Relaxed surfaces of RuNbO4 (C2/m)

Miller indices refer to the conventional cell with roughly a = 9.4 Å, b = 6.1 Å, c = 4.7 Å, beta = 91.0°. A slab's termination, or an adsorbate's site, needn't be the most stable one. Unless it was free, the lattice is the bulk crystal's, which may come from another functional.

A (201) slab (8 Nb, 32 O and 8 Ru atoms), relaxed in r2SCAN with the first 24 atoms held:
48
Lattice="6.1212 0 0 3.0606 6.6254 0 0 0 27.2028" pbc="T T F"
O 4.607 6.568 6.163
O 7.635 6.568 6.163
Nb 3.061 0.021 7.348
O 6.121 1.91 7.303
O 6.121 4.605 7.334
Nb 3.061 6.486 7.283
O 3.061 1.98 7.4
O 3.061 4.517 7.359
Ru 4.672 3.256 7.456
Ru 7.57 3.256 7.456
O 4.562 6.565 8.703
O 7.681 6.565 8.703
O 4.716 3.249 9.424
O 7.527 3.249 9.424
Nb 3.061 3.184 10.443
O 3.061 1.216 10.625
O 3.061 5.175 10.624
Ru 4.507 6.556 10.701
Ru 7.736 6.556 10.701
O 6.121 1.313 10.778
O 6.121 5.272 10.777
Nb 6.121 3.303 10.96
O 1.647 3.238 11.963
O 4.474 3.238 11.963
O 4.465 6.525 12.758
O 7.778 6.525 12.758
Nb 6.121 6.471 13.739
O 6.121 4.501 13.923
O 3.061 1.835 13.951
Ru 1.601 3.214 14.027
Ru 4.521 3.214 14.027
O 6.121 1.927 14.064
O 3.061 4.592 14.115
Nb 3.061 6.588 14.258
O 4.717 6.521 15.282
O 7.526 6.521 15.282
O 1.55 3.201 16.019
O 4.571 3.201 16.019
Ru 4.672 6.512 17.249
Ru 7.57 6.512 17.249
O 6.121 1.16 17.314
O 3.061 5.249 17.349
O 3.061 1.233 17.403
Nb 6.121 3.121 17.385
Nb 3.061 3.281 17.429
O 6.121 5.162 17.381
O 1.519 3.199 18.56
O 4.602 3.199 18.56

A (201) slab with F added as an adsorbate (1 F, 8 Nb, 32 O and 8 Ru atoms, net moment 0.8 μB), relaxed in r2SCAN with the first 24 atoms held:
49
Lattice="6.1212 0 0 3.0606 6.6254 0 0 0 27.2028" pbc="T T F"
O 4.607 6.568 6.163
O 7.635 6.568 6.163
Nb 3.061 0.021 7.348
O 6.121 1.91 7.303
O 6.121 4.605 7.334
Nb 3.061 6.486 7.283
O 3.061 1.98 7.4
O 3.061 4.517 7.359
Ru 4.672 3.256 7.456
Ru 7.57 3.256 7.456
O 4.562 6.565 8.703
O 7.681 6.565 8.703
O 4.716 3.249 9.424
O 7.527 3.249 9.424
Nb 3.061 3.184 10.443
O 3.061 1.216 10.625
O 3.061 5.175 10.624
Ru 4.507 6.556 10.701
Ru 7.736 6.556 10.701
O 6.121 1.313 10.778
O 6.121 5.272 10.777
Nb 6.121 3.303 10.96
O 1.647 3.238 11.963
O 4.474 3.238 11.963
O 4.46 6.53 12.765
O 7.764 6.529 12.76
Nb 6.118 6.478 13.745
O 6.11 4.506 13.922
O 3.05 1.842 13.953
Ru 1.594 3.221 14.023
Ru 4.516 3.218 14.024
O 6.114 1.932 14.056
O 3.053 4.594 14.107
Nb 3.071 6.593 14.273
O 4.695 6.527 15.299
O 7.522 6.529 15.278
O 1.543 3.218 16.006
O 4.568 3.203 16.006
Ru 7.575 6.521 17.247
O 6.103 1.162 17.267
O 3.041 5.261 17.297
O 3.054 1.24 17.37
Nb 6.197 3.162 17.388
Nb 3.135 3.26 17.426
O 6.108 5.18 17.355
Ru 4.63 6.523 17.35
O 1.556 3.216 18.545
O 4.639 3.202 18.544
F 4.576 6.528 19.211

A (201) slab (8 Nb, 32 O and 8 Ru atoms), relaxed in r2SCAN with the first 24 atoms held:
48
Lattice="6.1212 0 0 3.0606 6.6254 0 0 0 27.2028" pbc="T T F"
O 4.607 6.568 6.163
O 7.635 6.568 6.163
Nb 3.061 0.021 7.348
O 6.121 1.91 7.303
O 6.121 4.605 7.334
Nb 3.061 6.486 7.283
O 3.061 1.98 7.4
O 3.061 4.517 7.359
Ru 4.672 3.256 7.456
Ru 7.57 3.256 7.456
O 4.562 6.565 8.703
O 7.681 6.565 8.703
O 4.716 3.249 9.424
O 7.527 3.249 9.424
Nb 3.061 3.184 10.443
O 3.061 1.216 10.625
O 3.061 5.175 10.624
Ru 4.507 6.556 10.701
Ru 7.736 6.556 10.701
O 6.121 1.313 10.778
O 6.121 5.272 10.777
Nb 6.121 3.303 10.96
O 1.647 3.238 11.963
O 4.474 3.238 11.963
O 4.463 6.526 12.756
O 7.775 6.526 12.758
Nb 6.117 6.475 13.741
O 3.062 1.837 13.95
O 6.123 4.502 13.924
Ru 1.602 3.216 14.025
Ru 4.525 3.215 14.026
O 6.125 1.928 14.061
O 3.062 4.593 14.114
Nb 3.056 6.587 14.257
O 4.712 6.524 15.281
O 7.523 6.523 15.283
O 1.544 3.202 16.017
O 4.568 3.202 16.017
O 6.091 1.166 17.316
O 3.034 5.248 17.349
Ru 4.655 6.514 17.25
Ru 7.555 6.512 17.251
O 3.042 1.236 17.408
Nb 6.23 3.125 17.392
Nb 3.167 3.28 17.433
O 6.099 5.162 17.385
O 1.571 3.199 18.57
O 4.651 3.202 18.57
